Relaxed structures: Fm-3m CaO(100) on I-42d CuAlTe2(110)

9 cells of CaO(100) on 2 of CuAlTe2(110), with [01-3] along [1-11]; the film is strained by +2.1% and −3.6% in the plane and +0.7% along its normal. The learned potential PET-MAD placed the film on the substrate, for up to three pairs of terminations. DFT then relaxed up to 6 Å on each side of the interface, with the rest of the substrate held and the rest of the film rigid, and the same atoms of each slab alone.

The interface (18 Al, 72 Ca, 18 Cu, 72 O and 36 Te atoms), relaxed in r2SCAN+rVV10:
216
Lattice="7.3394 0 0 2.5272 13.8676 0 0 0 50.4" pbc="T T F"
Te 7.248 2.566 6.571
Te 4.842 9.5 6.571
Te 2.344 6.087 6.913
Te 7.277 13.021 6.913
Cu 6.935 0.307 7.612
Cu 4.529 7.241 7.612
Al 1.873 3.648 7.704
Al 6.806 10.581 7.704
Cu 6.497 3.397 8.865
Cu 4.091 10.33 8.865
Al 3.651 0.074 9.077
Te 3.84 2.682 9.102
Te 6.152 5.999 9.086
Al 8.584 7.007 9.077
Te 8.774 9.615 9.102
Te 3.746 12.933 9.086
Cu 2.492 3.472 11.147
Cu 7.425 10.406 11.147
Te 7.397 2.599 11.164
Te 2.444 6.05 11.236
Al 4.923 6.899 11.207
Te 4.991 9.533 11.164
Te 7.377 12.984 11.236
Al 9.856 13.833 11.207
Cu 3.67 0 13.324
Te 3.663 2.569 13.286
Al 6.136 3.467 13.324
Cu 1.264 6.934 13.324
Te 8.596 9.503 13.286
Al 3.73 10.401 13.324
Te 6.173 6.098 13.362
Te 3.767 13.032 13.362
Te 2.504 6.098 15.413
Te 7.437 13.032 15.413
Cu 0 0 15.451
Te 7.333 2.569 15.489
Al 2.467 3.467 15.451
Cu 4.933 6.934 15.451
Te 4.926 9.503 15.489
Al 7.4 10.401 15.451
Te 6.13 6.036 17.541
Te 3.724 12.97 17.541
Al 3.67 0 17.579
Te 3.707 2.631 17.616
Cu 6.136 3.467 17.579
Al 1.264 6.934 17.579
Te 8.64 9.565 17.616
Cu 3.73 10.401 17.579
Te 7.377 2.626 19.633
Te 2.529 6.029 19.7
Al 4.984 6.994 19.682
Te 4.985 9.604 19.665
Te 7.433 12.906 19.697
Al 2.542 13.854 19.704
Cu 2.469 3.45 19.793
Cu 7.474 10.307 19.844
Al 6.06 3.477 21.743
Te 3.691 2.403 21.784
Te 6.261 6.098 21.797
Al 3.674 10.353 21.83
Te 3.8 12.997 21.835
Cu 6.269 13.636 21.827
Cu 1.459 6.743 21.923
Te 8.578 9.397 22.009
Al 2.021 4.093 22.79
Cu 4.64 7.205 23.343
Cu 7.008 0.287 23.392
Te 7.362 2.763 23.884
Te 4.929 9.622 23.973
Te 7.4 13.024 23.995
Te 2.542 6.143 24.156
Al 7.501 10.413 24.361
O 7.872 9.991 26.011
Ca 2.796 10.747 26.932
Ca 5.923 1.474 27.03
Ca 7.311 4.502 27.04
Ca 1.389 7.488 26.958
Ca 5.638 9.117 27.024
Ca 7.027 12.413 27.044
Ca 2.953 3 27.087
O 5.13 3.773 27.141
Ca 4.354 6.039 27.063
O 6.513 6.889 27.112
O 3.492 8.405 27.141
O 4.924 11.476 27.147
Ca 4.085 13.822 27.064
O 3.735 0.731 27.194
O 0.774 2.214 27.152
O 2.146 5.294 27.204
O 9.277 12.974 27.151
Ca 6.516 6.844 29.436
O 8.664 7.688 29.41
Ca 3.518 8.392 29.431
O 5.741 9.18 29.396
O 2.686 10.682 29.389
Ca 4.89 11.481 29.437
O 7.094 12.189 29.434
Ca 9.261 13.017 29.442
Ca 3.745 0.714 29.481
O 5.93 1.453 29.454
Ca 0.764 2.229 29.464
O 2.95 3.004 29.473
Ca 5.135 3.766 29.463
O 7.306 4.548 29.455
Ca 2.152 5.301 29.474
O 4.332 6.093 29.453
O 4.103 13.777 29.462
Ca 7.887 9.938 29.572
O 3.752 0.69 31.859
Ca 5.931 1.46 31.859
O 0.77 2.231 31.859
Ca 2.95 3.001 31.859
O 5.129 3.772 31.859
Ca 7.308 4.542 31.859
O 2.147 5.312 31.859
Ca 4.327 6.083 31.859
O 6.506 6.853 31.859
Ca 8.685 7.624 31.859
O 3.525 8.394 31.859
Ca 5.704 9.165 31.859
O 7.883 9.935 31.859
Ca 2.723 10.705 31.859
O 4.902 11.476 31.859
Ca 7.081 12.246 31.859
O 9.26 13.017 31.859
Ca 4.1 13.787 31.859
Ca 3.752 0.69 34.272
O 5.931 1.46 34.272
Ca 0.77 2.231 34.272
O 2.95 3.001 34.272
Ca 5.129 3.772 34.272
O 7.308 4.542 34.272
Ca 2.147 5.312 34.272
O 4.327 6.083 34.272
Ca 6.506 6.853 34.272
O 8.685 7.624 34.272
Ca 3.525 8.394 34.272
O 5.704 9.165 34.272
Ca 7.883 9.935 34.272
O 2.723 10.705 34.272
Ca 4.902 11.476 34.272
O 7.081 12.246 34.272
Ca 9.26 13.017 34.272
O 4.1 13.787 34.272
O 3.752 0.69 36.686
Ca 5.931 1.46 36.686
O 0.77 2.231 36.686
Ca 2.95 3.001 36.686
O 5.129 3.772 36.686
Ca 7.308 4.542 36.686
O 2.147 5.312 36.686
Ca 4.327 6.083 36.686
O 6.506 6.853 36.686
Ca 8.685 7.624 36.686
O 3.525 8.394 36.686
Ca 5.704 9.165 36.686
O 7.883 9.935 36.686
Ca 2.723 10.705 36.686
O 4.902 11.476 36.686
Ca 7.081 12.246 36.686
O 9.26 13.017 36.686
Ca 4.1 13.787 36.686
Ca 3.752 0.69 39.099
O 5.931 1.46 39.099
Ca 0.77 2.231 39.099
O 2.95 3.001 39.099
Ca 5.129 3.772 39.099
O 7.308 4.542 39.099
Ca 2.147 5.312 39.099
O 4.327 6.083 39.099
Ca 6.506 6.853 39.099
O 8.685 7.624 39.099
Ca 3.525 8.394 39.099
O 5.704 9.165 39.099
Ca 7.883 9.935 39.099
O 2.723 10.705 39.099
Ca 4.902 11.476 39.099
O 7.081 12.246 39.099
Ca 9.26 13.017 39.099
O 4.1 13.787 39.099
O 3.752 0.69 41.492
Ca 5.932 1.463 41.501
O 0.771 2.231 41.492
Ca 2.951 3.004 41.501
O 5.129 3.772 41.492
Ca 7.309 4.545 41.501
O 2.148 5.313 41.492
Ca 4.328 6.086 41.501
O 6.506 6.854 41.492
Ca 8.687 7.627 41.501
O 3.525 8.394 41.492
Ca 5.705 9.167 41.501
O 7.883 9.935 41.492
Ca 2.724 10.708 41.501
O 4.902 11.476 41.492
Ca 7.082 12.249 41.501
O 9.261 13.017 41.492
Ca 4.101 13.79 41.501
O 5.932 1.459 43.85
O 2.95 2.999 43.85
O 7.309 4.54 43.85
O 4.328 6.081 43.85
O 8.686 7.622 43.85
O 5.705 9.163 43.85
O 2.724 10.704 43.85
O 7.082 12.245 43.85
O 4.101 13.785 43.85
Ca 3.752 0.691 43.886
Ca 0.771 2.232 43.886
Ca 5.129 3.772 43.886
Ca 2.148 5.313 43.886
Ca 6.506 6.854 43.886
Ca 3.525 8.395 43.886
Ca 7.883 9.936 43.886
Ca 4.902 11.476 43.886
Ca 9.26 13.017 43.886

The strained slab of Fm-3m CaO(100) alone (72 Ca and 72 O atoms), relaxed in r2SCAN+rVV10:
144
Lattice="7.3394 0 0 2.5272 13.8676 0 0 0 30.24" pbc="T T F"
Ca 5.947 1.451 6.728
Ca 2.966 2.992 6.728
Ca 7.324 4.533 6.728
Ca 4.343 6.074 6.728
Ca 8.701 7.614 6.727
Ca 5.72 9.156 6.728
Ca 2.739 10.696 6.728
Ca 7.097 12.237 6.728
Ca 4.116 13.778 6.728
O 3.768 0.68 6.751
O 0.787 2.221 6.751
O 5.145 3.762 6.751
O 2.164 5.303 6.751
O 6.522 6.843 6.751
O 3.541 8.385 6.751
O 7.899 9.925 6.751
O 4.918 11.466 6.751
O 9.277 13.007 6.751
Ca 3.768 0.681 9.101
O 5.947 1.451 9.091
Ca 0.787 2.222 9.101
O 2.966 2.992 9.091
Ca 5.145 3.762 9.101
O 7.324 4.533 9.091
Ca 2.163 5.304 9.101
O 4.343 6.074 9.091
Ca 6.522 6.844 9.101
O 8.701 7.614 9.091
Ca 3.541 8.385 9.101
O 5.72 9.155 9.091
Ca 7.899 9.926 9.101
O 2.739 10.696 9.091
Ca 4.918 11.467 9.101
O 7.097 12.237 9.091
Ca 9.276 13.008 9.101
O 4.116 13.778 9.091
O 3.768 0.681 11.499
Ca 5.947 1.451 11.499
O 0.787 2.222 11.499
Ca 2.966 2.992 11.499
O 5.145 3.763 11.499
Ca 7.324 4.533 11.499
O 2.164 5.303 11.499
Ca 4.343 6.074 11.499
O 6.522 6.844 11.499
Ca 8.701 7.615 11.499
O 3.541 8.385 11.499
Ca 5.72 9.156 11.499
O 7.899 9.926 11.499
Ca 2.739 10.696 11.499
O 4.918 11.467 11.499
Ca 7.097 12.237 11.499
O 9.276 13.008 11.499
Ca 4.116 13.778 11.499
Ca 3.768 0.681 13.912
O 5.947 1.451 13.912
Ca 0.787 2.222 13.912
O 2.966 2.992 13.912
Ca 5.145 3.763 13.912
O 7.324 4.533 13.912
Ca 2.164 5.303 13.912
O 4.343 6.074 13.912
Ca 6.522 6.844 13.912
O 8.701 7.615 13.912
Ca 3.541 8.385 13.912
O 5.72 9.156 13.912
Ca 7.899 9.926 13.912
O 2.739 10.696 13.912
Ca 4.918 11.467 13.912
O 7.097 12.237 13.912
Ca 9.276 13.008 13.912
O 4.116 13.778 13.912
O 3.768 0.681 16.325
Ca 5.947 1.451 16.325
O 0.787 2.222 16.325
Ca 2.966 2.992 16.325
O 5.145 3.763 16.325
Ca 7.324 4.533 16.325
O 2.164 5.303 16.325
Ca 4.343 6.074 16.325
O 6.522 6.844 16.325
Ca 8.701 7.615 16.325
O 3.541 8.385 16.325
Ca 5.72 9.156 16.325
O 7.899 9.926 16.325
Ca 2.739 10.696 16.325
O 4.918 11.467 16.325
Ca 7.097 12.237 16.325
O 9.276 13.008 16.325
Ca 4.116 13.778 16.325
Ca 3.768 0.681 18.739
O 5.947 1.451 18.739
Ca 0.787 2.222 18.739
O 2.966 2.992 18.739
Ca 5.145 3.763 18.739
O 7.324 4.533 18.739
Ca 2.164 5.303 18.739
O 4.343 6.074 18.739
Ca 6.522 6.844 18.739
O 8.701 7.615 18.739
Ca 3.541 8.385 18.739
O 5.72 9.156 18.739
Ca 7.899 9.926 18.739
O 2.739 10.696 18.739
Ca 4.918 11.467 18.739
O 7.097 12.237 18.739
Ca 9.276 13.008 18.739
O 4.116 13.778 18.739
O 3.768 0.681 21.131
Ca 5.949 1.454 21.141
O 0.787 2.222 21.131
Ca 2.968 2.995 21.141
O 5.146 3.763 21.131
Ca 7.326 4.536 21.141
O 2.164 5.304 21.131
Ca 4.345 6.077 21.141
O 6.523 6.845 21.131
Ca 8.703 7.618 21.141
O 3.542 8.386 21.131
Ca 5.722 9.159 21.141
O 7.9 9.926 21.131
Ca 2.741 10.699 21.141
O 4.919 11.467 21.131
Ca 7.099 12.24 21.141
O 9.277 13.008 21.131
Ca 4.118 13.781 21.141
Ca 3.768 0.682 23.526
O 5.948 1.45 23.489
Ca 0.787 2.223 23.526
O 2.967 2.99 23.489
Ca 5.146 3.763 23.526
O 7.325 4.531 23.489
Ca 2.164 5.304 23.526
O 4.344 6.072 23.489
Ca 6.523 6.845 23.526
O 8.702 7.613 23.489
Ca 3.541 8.386 23.526
O 5.721 9.154 23.489
Ca 7.9 9.927 23.526
O 2.74 10.695 23.489
Ca 4.919 11.467 23.526
O 7.098 12.236 23.489
Ca 9.277 13.008 23.526
O 4.117 13.776 23.489
